Relaxed structures: amorphous PTaO5 on GaN

The learned potential PET-MAD made the insulator by melting and quenching. DFT then relaxed each cell, the stacks only partly.

A periodic stack with two interfaces, and hydrogen caps where the channel is cut (Ga120H18N120O89P16Ta16), relaxed in r2SCAN:
379
Lattice="9.5674 5.5237 0 -9.5674 5.5237 0 0 0 47.1677" pbc="T T T"
Ga 0.03 5.542 0.006
Ga 6.412 5.505 -0.001
Ga -3.162 5.496 0.083
Ga -1.544 8.295 0.123
Ga 1.691 2.819 0.164
N 1.599 10.076 0.523
N -3.108 1.84 0.645
N 0.084 1.84 0.637
N -4.823 4.593 0.566
N -1.538 4.569 0.629
N 4.842 4.583 0.69
N 7.994 4.629 0.695
N 1.646 4.671 0.655
N -3.13 7.326 0.675
N -6.281 7.376 0.692
N 0.037 7.36 0.685
N 3.24 7.366 0.663
Ga 1.594 10.113 2.545
Ga -3.178 1.839 2.581
Ga 0.004 1.84 2.593
Ga -4.799 4.596 2.56
Ga -1.581 4.594 2.587
Ga 1.604 4.626 2.599
Ga 4.79 4.599 2.6
Ga 7.968 4.615 2.615
Ga -6.354 7.364 2.615
Ga -3.187 7.363 2.607
Ga 0.01 7.365 2.609
Ga 3.195 7.365 2.584
N 0 0 3.237
N -4.784 2.762 3.237
N -1.595 2.762 3.237
N 1.595 2.762 3.237
N 4.784 2.762 3.237
N -6.378 5.524 3.237
N -3.189 5.524 3.237
N 0 5.524 3.237
N 3.189 5.524 3.237
N 6.378 5.524 3.237
N -1.595 8.286 3.237
N 1.595 8.286 3.237
Ga 0 0 5.194
Ga -4.784 2.762 5.194
Ga -1.595 2.762 5.194
Ga 1.595 2.762 5.194
Ga 4.784 2.762 5.194
Ga -6.378 5.524 5.194
Ga -3.189 5.524 5.194
Ga 0 5.524 5.194
Ga 3.189 5.524 5.194
Ga 6.378 5.524 5.194
Ga -1.595 8.286 5.194
Ga 1.595 8.286 5.194
N -3.189 1.841 5.835
N 0 1.841 5.835
N 3.189 1.841 5.835
N -7.973 4.603 5.835
N -4.784 4.603 5.835
N -1.595 4.603 5.835
N 1.595 4.603 5.835
N 4.784 4.603 5.835
N 7.973 4.603 5.835
N -3.189 7.365 5.835
N 0 7.365 5.835
N 3.189 7.365 5.835
Ga -3.189 1.841 7.792
Ga 0 1.841 7.792
Ga 3.189 1.841 7.792
Ga -7.973 4.603 7.792
Ga -4.784 4.603 7.792
Ga -1.595 4.603 7.792
Ga 1.595 4.603 7.792
Ga 4.784 4.603 7.792
Ga 7.973 4.603 7.792
Ga -3.189 7.365 7.792
Ga 0 7.365 7.792
Ga 3.189 7.365 7.792
N 0 0 8.432
N -4.784 2.762 8.432
N -1.595 2.762 8.432
N 1.595 2.762 8.432
N 4.784 2.762 8.432
N -6.378 5.524 8.432
N -3.189 5.524 8.432
N 0 5.524 8.432
N 3.189 5.524 8.432
N 6.378 5.524 8.432
N -1.595 8.286 8.432
N 1.595 8.286 8.432
Ga 0 0 10.389
Ga -4.784 2.762 10.389
Ga -1.595 2.762 10.389
Ga 1.595 2.762 10.389
Ga 4.784 2.762 10.389
Ga -6.378 5.524 10.389
Ga -3.189 5.524 10.389
Ga 0 5.524 10.389
Ga 3.189 5.524 10.389
Ga 6.378 5.524 10.389
Ga -1.595 8.286 10.389
Ga 1.595 8.286 10.389
N -3.189 1.841 11.029
N 0 1.841 11.029
N 3.189 1.841 11.029
N -7.973 4.603 11.029
N -4.784 4.603 11.029
N -1.595 4.603 11.029
N 1.595 4.603 11.029
N 4.784 4.603 11.029
N 7.973 4.603 11.029
N -3.189 7.365 11.029
N 0 7.365 11.029
N 3.189 7.365 11.029
H -3.189 1.841 12.049
H 0 1.841 12.049
H 3.189 1.841 12.049
H -7.973 4.603 12.049
H -1.595 4.603 12.049
H 4.784 4.603 12.049
H -3.189 7.365 12.049
H 0 7.365 12.049
H 3.189 7.365 12.049
H -3.189 1.841 16.009
H 0 1.841 16.009
H 3.189 1.841 16.009
H -7.973 4.603 16.009
H -1.595 4.603 16.009
H 4.784 4.603 16.009
H -3.189 7.365 16.009
H 0 7.365 16.009
H 3.189 7.365 16.009
N -3.189 1.841 17.029
N 0 1.841 17.029
N 3.189 1.841 17.029
N -7.973 4.603 17.029
N -4.784 4.603 17.029
N -1.595 4.603 17.029
N 1.595 4.603 17.029
N 4.784 4.603 17.029
N 7.973 4.603 17.029
N -3.189 7.365 17.029
N 0 7.365 17.029
N 3.189 7.365 17.029
Ga 0 0 17.669
Ga -4.784 2.762 17.669
Ga -1.595 2.762 17.669
Ga 1.595 2.762 17.669
Ga 4.784 2.762 17.669
Ga -6.378 5.524 17.669
Ga -3.189 5.524 17.669
Ga 0 5.524 17.669
Ga 3.189 5.524 17.669
Ga 6.378 5.524 17.669
Ga -1.595 8.286 17.669
Ga 1.595 8.286 17.669
N 0 0 19.626
N -4.784 2.762 19.626
N -1.595 2.762 19.626
N 1.595 2.762 19.626
N 4.784 2.762 19.626
N -6.378 5.524 19.626
N -3.189 5.524 19.626
N 0 5.524 19.626
N 3.189 5.524 19.626
N 6.378 5.524 19.626
N -1.595 8.286 19.626
N 1.595 8.286 19.626
Ga -3.189 1.841 20.266
Ga 0 1.841 20.266
Ga 3.189 1.841 20.266
Ga -7.973 4.603 20.266
Ga -4.784 4.603 20.266
Ga -1.595 4.603 20.266
Ga 1.595 4.603 20.266
Ga 4.784 4.603 20.266
Ga 7.973 4.603 20.266
Ga -3.189 7.365 20.266
Ga 0 7.365 20.266
Ga 3.189 7.365 20.266
N -3.189 1.841 22.223
N 0 1.841 22.223
N 3.189 1.841 22.223
N -7.973 4.603 22.223
N -4.784 4.603 22.223
N -1.595 4.603 22.223
N 1.595 4.603 22.223
N 4.784 4.603 22.223
N 7.973 4.603 22.223
N -3.189 7.365 22.223
N 0 7.365 22.223
N 3.189 7.365 22.223
Ga 0 0 22.863
Ga -4.784 2.762 22.863
Ga -1.595 2.762 22.863
Ga 1.595 2.762 22.863
Ga 4.784 2.762 22.863
Ga -6.378 5.524 22.863
Ga -3.189 5.524 22.863
Ga 0 5.524 22.863
Ga 3.189 5.524 22.863
Ga 6.378 5.524 22.863
Ga -1.595 8.286 22.863
Ga 1.595 8.286 22.863
N 0 0 24.82
N -4.784 2.762 24.82
N -1.595 2.762 24.82
N 1.595 2.762 24.82
N 4.784 2.762 24.82
N -6.378 5.524 24.82
N -3.189 5.524 24.82
N 0 5.524 24.82
N 3.189 5.524 24.82
N 6.378 5.524 24.82
N -1.595 8.286 24.82
N 1.595 8.286 24.82
Ga -3.177 1.847 25.437
Ga -0.014 1.843 25.444
Ga 3.182 1.846 25.442
Ga -1.607 4.601 25.436
Ga 1.59 4.599 25.428
Ga 3.19 7.363 25.44
Ga -4.788 4.595 25.513
Ga 4.78 4.604 25.474
Ga 7.945 4.601 25.497
Ga -3.191 7.36 25.466
Ga -0.011 7.389 25.49
Ga 1.594 10.123 25.46
N -1.652 4.629 27.35
N 1.539 4.586 27.35
N -0.066 1.833 27.372
N 3.128 1.847 27.371
N -3.152 1.884 27.359
N 4.723 4.604 27.444
N -3.256 7.335 27.394
N 3.181 7.343 27.377
N 1.57 10.111 27.407
N 7.838 4.62 27.463
N -0.049 7.45 27.477
N -4.837 4.548 27.584
Ga -0.038 5.547 27.923
Ga 1.523 2.741 27.979
Ga -1.6 2.819 28.048
Ga 4.72 2.751 28.007
Ga 3.111 5.508 28.014
Ga 9.505 5.508 27.974
Ga -3.212 5.522 28.097
Ga -6.455 5.551 28.07
Ga 6.255 5.618 28.116
Ga 4.796 8.142 28.056
Ga 1.611 8.293 28.054
Ga -1.731 8.316 28.173
O 5.309 6.507 29.566
O 0.917 2.917 29.716
O -0.46 5.641 29.672
O 2.416 5.622 29.741
O -0.14 10.945 29.739
O 4.526 2.616 29.837
O -6.958 6.065 29.767
O 2.238 8.145 29.847
O -1.843 3.261 29.869
O -2.458 8.375 29.888
O -3.161 5.704 29.998
P 2.365 6.843 30.657
Ta -1.5 4.764 30.896
Ta -3.731 7.44 30.926
P 0.815 2.768 31.22
O -4.382 3.125 31.213
O -0.207 8.834 31.174
O 7.242 5.767 31.311
P -6.827 6.248 31.279
O 1.062 6.699 31.523
Ta 9.137 5.309 31.582
Ta 5.584 6.619 31.552
O 3.503 6.788 31.635
O 2.256 2.273 31.653
O -5.382 6.179 31.684
O -0.147 1.717 31.755
O 0.239 4.068 31.789
O -1.442 6.699 31.797
O -7.852 5.361 31.97
P -0.182 7.562 31.993
O -2.805 4.606 32.489
P -3.923 3.568 32.632
O -4.008 8.25 32.6
O 5.128 5.343 32.915
O -3.319 2.204 33.085
O 0.054 7.774 33.438
O -0.741 10.308 33.364
O -5.055 3.972 33.557
Ta 5.169 3.947 34.12
O 3.117 3.539 34.429
O -2.709 9.268 34.767
Ta -0.584 9.092 34.89
O 1.341 9.398 35.021
Ta -6.342 4.301 35.097
O -6.249 6.004 35.271
O 1.888 5.569 35.601
O -0.77 7.386 35.669
P 2.935 4.36 35.755
O 4.411 4.893 35.792
O -5.588 3.542 36.605
O -0.778 9.938 36.596
Ta 0.482 6.35 36.771
O 2.464 3.563 36.935
O -1.057 5.165 36.957
O 0.785 8.179 37.585
O -2.687 3.378 37.755
P -0.049 9.464 37.883
P -1.435 4.148 38.113
O -4.256 5.604 38.054
O -0.174 3.269 38.306
O -8.76 5.134 38.267
O 1.087 5.616 38.295
Ta -4.704 3.985 38.397
O -1.09 9.15 38.923
Ta 1.692 3.726 38.97
O 3.359 4.8 39.092
O 2.115 1.881 39.192
O -6.427 4.503 39.204
O 4.373 7.124 39.162
O -1.627 4.951 39.421
Ta -7.718 5.633 39.909
P 3.765 6.028 39.942
O -3.92 3.78 40.199
O -2.978 8.996 40.486
O 1.249 4.32 40.64
O 4.208 2.81 40.777
O 4.882 5.282 40.906
O 7.928 5.655 40.913
O 2.631 6.468 40.884
O -0.163 7.435 40.85
O 0.718 9.932 40.867
Ta -0.994 9.154 40.959
O 0.479 1.438 41.198
O -1.744 2.63 41.234
P 5.306 3.822 41.189
Ta -2.505 4.48 41.157
O -3.596 6.137 41.388
P -0.984 1.348 41.51
O -6.502 5.818 41.451
Ta 0.811 6.031 41.727
O -0.772 5.121 41.914
Ta -5.185 6.845 42.097
O 5.417 3.441 42.7
O -1.553 9.229 42.779
O -1.269 1.138 43.148
O -2.876 4.298 43.148
O 4.997 6.342 43.28
O 0.264 7.344 43.319
O 3.163 2.226 43.442
O 1.734 5.569 43.504
O -4.756 5.812 43.762
O -2.493 6.755 43.825
O 0.86 1.823 43.968
P -3.297 5.434 44.058
Ta -2.703 8.645 44.233
P 0.959 6.562 44.43
P -0.561 1.407 44.485
P 2.301 1.921 44.622
P 4.976 6.315 44.735
O -1.215 2.531 45.273
O 6.283 5.488 45.294
O 0.019 5.723 45.339
O 9.188 5.679 45.324
O 3.775 5.571 45.401
O -6.975 6.138 45.369
O 1.75 7.522 45.351
O 5.047 7.746 45.386
O -4.178 8.313 45.388
O -3.125 4.992 45.494
O -1.387 8.624 45.511
O 2.194 3.103 45.572
Ga -1.529 2.739 47.137
Ga -6.414 5.589 47.128
Ga 1.633 8.177 47.111
Ga 4.837 8.238 47.134
Ga -4.692 8.302 47.144
Ga 3.285 5.53 47.157
Ga -0.008 11.035 47.163

A periodic stack with two interfaces, and hydrogen caps where the channel is cut (Ga120H18N120O89P16Ta16), relaxed in r2SCAN:
379
Lattice="9.5674 5.5237 0 -9.5674 5.5237 0 0 0 46.9459" pbc="T T T"
Ga -1.587 2.765 0.036
Ga 1.559 8.273 0.039
Ga 1.571 2.807 0.091
Ga -6.413 5.523 0.077
Ga 3.198 5.546 0.138
Ga -0.046 5.57 0.127
Ga 4.76 8.291 0.069
N 7.989 4.654 0.536
N -1.652 4.606 0.637
N 4.801 4.552 0.642
N -3.192 7.374 0.595
N 1.556 10.139 0.606
N -3.189 1.855 0.655
N -0.006 1.874 0.733
N 3.162 1.859 0.659
N -4.796 4.603 0.659
N 1.582 4.655 0.674
N -0.067 7.428 0.697
N 3.165 7.393 0.712
Ga 7.98 4.609 2.542
Ga -3.185 1.843 2.597
Ga -0.003 1.841 2.629
Ga 3.19 1.848 2.602
Ga -4.779 4.602 2.601
Ga -1.612 4.6 2.594
Ga 1.592 4.609 2.622
Ga 4.794 4.587 2.594
Ga -3.185 7.368 2.56
Ga -0.013 7.382 2.61
Ga 3.184 7.375 2.629
Ga 1.583 10.129 2.578
N 0 0 3.237
N -4.784 2.762 3.237
N -1.595 2.762 3.237
N 1.595 2.762 3.237
N 4.784 2.762 3.237
N -6.378 5.524 3.237
N -3.189 5.524 3.237
N 0 5.524 3.237
N 3.189 5.524 3.237
N 6.378 5.524 3.237
N -1.595 8.286 3.237
N 1.595 8.286 3.237
Ga 0 0 5.194
Ga -4.784 2.762 5.194
Ga -1.595 2.762 5.194
Ga 1.595 2.762 5.194
Ga 4.784 2.762 5.194
Ga -6.378 5.524 5.194
Ga -3.189 5.524 5.194
Ga 0 5.524 5.194
Ga 3.189 5.524 5.194
Ga 6.378 5.524 5.194
Ga -1.595 8.286 5.194
Ga 1.595 8.286 5.194
N -3.189 1.841 5.835
N 0 1.841 5.835
N 3.189 1.841 5.835
N -7.973 4.603 5.835
N -4.784 4.603 5.835
N -1.595 4.603 5.835
N 1.595 4.603 5.835
N 4.784 4.603 5.835
N 7.973 4.603 5.835
N -3.189 7.365 5.835
N 0 7.365 5.835
N 3.189 7.365 5.835
Ga -3.189 1.841 7.792
Ga 0 1.841 7.792
Ga 3.189 1.841 7.792
Ga -7.973 4.603 7.792
Ga -4.784 4.603 7.792
Ga -1.595 4.603 7.792
Ga 1.595 4.603 7.792
Ga 4.784 4.603 7.792
Ga 7.973 4.603 7.792
Ga -3.189 7.365 7.792
Ga 0 7.365 7.792
Ga 3.189 7.365 7.792
N 0 0 8.432
N -4.784 2.762 8.432
N -1.595 2.762 8.432
N 1.595 2.762 8.432
N 4.784 2.762 8.432
N -6.378 5.524 8.432
N -3.189 5.524 8.432
N 0 5.524 8.432
N 3.189 5.524 8.432
N 6.378 5.524 8.432
N -1.595 8.286 8.432
N 1.595 8.286 8.432
Ga 0 0 10.389
Ga -4.784 2.762 10.389
Ga -1.595 2.762 10.389
Ga 1.595 2.762 10.389
Ga 4.784 2.762 10.389
Ga -6.378 5.524 10.389
Ga -3.189 5.524 10.389
Ga 0 5.524 10.389
Ga 3.189 5.524 10.389
Ga 6.378 5.524 10.389
Ga -1.595 8.286 10.389
Ga 1.595 8.286 10.389
N -3.189 1.841 11.029
N 0 1.841 11.029
N 3.189 1.841 11.029
N -7.973 4.603 11.029
N -4.784 4.603 11.029
N -1.595 4.603 11.029
N 1.595 4.603 11.029
N 4.784 4.603 11.029
N 7.973 4.603 11.029
N -3.189 7.365 11.029
N 0 7.365 11.029
N 3.189 7.365 11.029
H -3.189 1.841 12.049
H 0 1.841 12.049
H 3.189 1.841 12.049
H -7.973 4.603 12.049
H -1.595 4.603 12.049
H 4.784 4.603 12.049
H -3.189 7.365 12.049
H 0 7.365 12.049
H 3.189 7.365 12.049
H -3.189 1.841 16.009
H 0 1.841 16.009
H 3.189 1.841 16.009
H -7.973 4.603 16.009
H -1.595 4.603 16.009
H 4.784 4.603 16.009
H -3.189 7.365 16.009
H 0 7.365 16.009
H 3.189 7.365 16.009
N -3.189 1.841 17.029
N 0 1.841 17.029
N 3.189 1.841 17.029
N -7.973 4.603 17.029
N -4.784 4.603 17.029
N -1.595 4.603 17.029
N 1.595 4.603 17.029
N 4.784 4.603 17.029
N 7.973 4.603 17.029
N -3.189 7.365 17.029
N 0 7.365 17.029
N 3.189 7.365 17.029
Ga 0 0 17.669
Ga -4.784 2.762 17.669
Ga -1.595 2.762 17.669
Ga 1.595 2.762 17.669
Ga 4.784 2.762 17.669
Ga -6.378 5.524 17.669
Ga -3.189 5.524 17.669
Ga 0 5.524 17.669
Ga 3.189 5.524 17.669
Ga 6.378 5.524 17.669
Ga -1.595 8.286 17.669
Ga 1.595 8.286 17.669
N 0 0 19.626
N -4.784 2.762 19.626
N -1.595 2.762 19.626
N 1.595 2.762 19.626
N 4.784 2.762 19.626
N -6.378 5.524 19.626
N -3.189 5.524 19.626
N 0 5.524 19.626
N 3.189 5.524 19.626
N 6.378 5.524 19.626
N -1.595 8.286 19.626
N 1.595 8.286 19.626
Ga -3.189 1.841 20.266
Ga 0 1.841 20.266
Ga 3.189 1.841 20.266
Ga -7.973 4.603 20.266
Ga -4.784 4.603 20.266
Ga -1.595 4.603 20.266
Ga 1.595 4.603 20.266
Ga 4.784 4.603 20.266
Ga 7.973 4.603 20.266
Ga -3.189 7.365 20.266
Ga 0 7.365 20.266
Ga 3.189 7.365 20.266
N -3.189 1.841 22.223
N 0 1.841 22.223
N 3.189 1.841 22.223
N -7.973 4.603 22.223
N -4.784 4.603 22.223
N -1.595 4.603 22.223
N 1.595 4.603 22.223
N 4.784 4.603 22.223
N 7.973 4.603 22.223
N -3.189 7.365 22.223
N 0 7.365 22.223
N 3.189 7.365 22.223
Ga 0 0 22.863
Ga -4.784 2.762 22.863
Ga -1.595 2.762 22.863
Ga 1.595 2.762 22.863
Ga 4.784 2.762 22.863
Ga -6.378 5.524 22.863
Ga -3.189 5.524 22.863
Ga 0 5.524 22.863
Ga 3.189 5.524 22.863
Ga 6.378 5.524 22.863
Ga -1.595 8.286 22.863
Ga 1.595 8.286 22.863
N 0 0 24.82
N -4.784 2.762 24.82
N -1.595 2.762 24.82
N 1.595 2.762 24.82
N 4.784 2.762 24.82
N -6.378 5.524 24.82
N -3.189 5.524 24.82
N 0 5.524 24.82
N 3.189 5.524 24.82
N 6.378 5.524 24.82
N -1.595 8.286 24.82
N 1.595 8.286 24.82
Ga -4.766 4.599 25.414
Ga -3.183 7.365 25.441
Ga 3.183 7.367 25.443
Ga -3.181 1.84 25.463
Ga -0.001 1.829 25.464
Ga 3.188 1.841 25.464
Ga -1.596 4.607 25.458
Ga 1.599 4.609 25.456
Ga 4.789 4.601 25.459
Ga 7.96 4.599 25.493
Ga -0.001 7.371 25.513
Ga 1.597 10.121 25.474
N -4.704 4.574 27.318
N -3.172 7.361 27.347
N -3.15 1.839 27.414
N 0.01 1.786 27.413
N -7.944 4.587 27.429
N -1.577 4.61 27.392
N 1.62 4.607 27.392
N 4.799 4.577 27.394
N -6.381 7.344 27.442
N 3.191 7.364 27.355
N 7.939 4.591 27.464
N 0.001 7.381 27.529
Ga -1.566 2.765 28.024
Ga 1.592 2.756 28.015
Ga -6.305 5.479 27.973
Ga -3.167 5.529 28.009
Ga 3.212 5.526 28.004
Ga -4.766 8.266 27.994
Ga 4.798 8.274 27.955
Ga 0.017 5.51 28.056
Ga 6.351 5.531 28.102
Ga -1.633 8.283 28.136
Ga 1.64 8.272 28.128
Ga 0.005 10.991 28.054
O -5.707 4.979 29.635
O 1.293 2.937 29.826
O -1.246 2.996 29.832
O 3.501 5.683 29.801
O -3.122 5.872 29.849
O -4.604 7.963 29.817
O 4.676 7.964 29.812
O -0.136 10.371 29.808
O 0.066 5.155 29.874
O 6.007 5.819 29.907
O 2.007 8.298 29.937
O -2.093 8.147 29.967
P 0.04 3.687 30.347
P -3.323 7.304 30.375
P 4.69 6.441 30.459
Ta -6.273 3.766 30.859
O -7.577 5.282 31.105
P 0.465 10.703 31.18
O -0.064 1.003 31.614
O 0.062 3.66 31.869
O 4.523 6.652 31.898
O -3.514 7.253 31.916
O -4.693 4.031 32.101
O 0.156 9.593 32.209
O 3.307 2.636 32.837
O 2.726 9.136 32.997
Ta 0.16 2.209 33.233
Ta -4.772 7.544 33.413
P -5.354 4.103 33.501
O -5.584 5.67 33.714
O -1.459 1.604 33.845
O 1.367 0.962 34.001
O 5.564 3.643 34.136
Ta 0.922 9.339 34.07
O 0.433 3.483 34.547
O -4.794 3.436 34.662
O 0.563 7.635 34.679
O -0.69 10.146 34.684
O 3.579 5.026 35.049
P 4.966 4.646 35.237
O 6.009 5.825 35.273
O -7.593 4.528 35.387
O -0.958 5.265 35.519
Ta 7.899 6.006 35.469
O -5.071 7.174 35.507
Ta -6.912 6.409 35.6
O 1.817 2.34 36.232
O -1.923 7.71 36.161
Ta -0.086 6.687 36.27
O -0.793 1.847 36.366
Ta 0.061 3.698 36.423
O 5.296 3.87 36.569
O 1.121 5.306 36.779
Ta -3.562 7.622 36.926
O 8.009 5.035 37.178
O -3.634 5.627 37.188
O -1.748 3.915 37.336
O 1.201 8.003 37.346
O -6.716 5.662 37.405
P -2.99 4.481 37.979
O -0.839 6.514 38.197
O -3.984 3.341 38.339
O 0.682 3.29 38.371
O 5.916 5.689 38.622
O 3.175 6.971 38.558
P 1.954 7.858 38.641
O -3.364 7.988 38.712
Ta 7.861 5.704 38.916
O 2.863 4.429 38.993
O 0.383 0.254 39.13
O 2.71 2 39.136
Ta -7.379 5.632 39.139
O 2.366 9.206 39.231
P 1.893 3.293 39.282
O -2.659 4.907 39.435
O -1.89 1.946 39.553
Ta 4.316 5.674 39.605
P -0.451 6.519 39.66
O 0.956 7.283 39.749
O -0.166 5.153 40.248
O -1.878 9.89 40.188
Ta -3.273 3.131 40.278
O 5.153 7.224 40.521
O -1.426 7.283 40.522
O 5.064 4.156 40.579
Ta -3.11 8.439 40.655
O 1.419 3.259 40.766
O -4.284 6.839 40.928
O -6.484 5.666 40.966
O 3.152 5.906 41.194
O -4.408 4.377 41.454
P -5.078 5.72 41.559
O -1.944 3.399 41.662
Ta -0.165 3.851 41.799
O 2.954 8.271 42.254
P 3.168 6.836 42.4
O -2.849 8.509 42.609
O -0.21 5.248 42.899
O 0.175 2.357 43.118
O -5.184 6.161 43.081
O -0.488 8.13 43.076
O 4.574 6.458 43.171
O 2.117 6.134 43.306
O 8.105 4.93 43.461
P -1.715 9.024 43.572
Ta 0.5 6.84 44.024
P 0.107 2.131 44.635
P -4.981 6.265 44.628
P 4.728 6.467 44.722
O -1.989 8.447 45.012
O 0.303 0.672 45.106
O -3.669 5.588 45.057
O 6.036 5.781 45.11
O -4.976 7.741 45.057
O -1.254 2.662 45.157
O 1.276 2.969 45.226
O -6.205 5.538 45.189
O 4.706 7.932 45.188
O 1.349 8.009 45.206
O 3.55 5.664 45.29
O -0.347 5.85 45.321
Ga -1.621 8.321 46.838
Ga 0.022 0.098 46.875
Ga -3.217 5.531 46.904
Ga 6.365 5.544 46.935
Ga -4.807 8.246 46.894
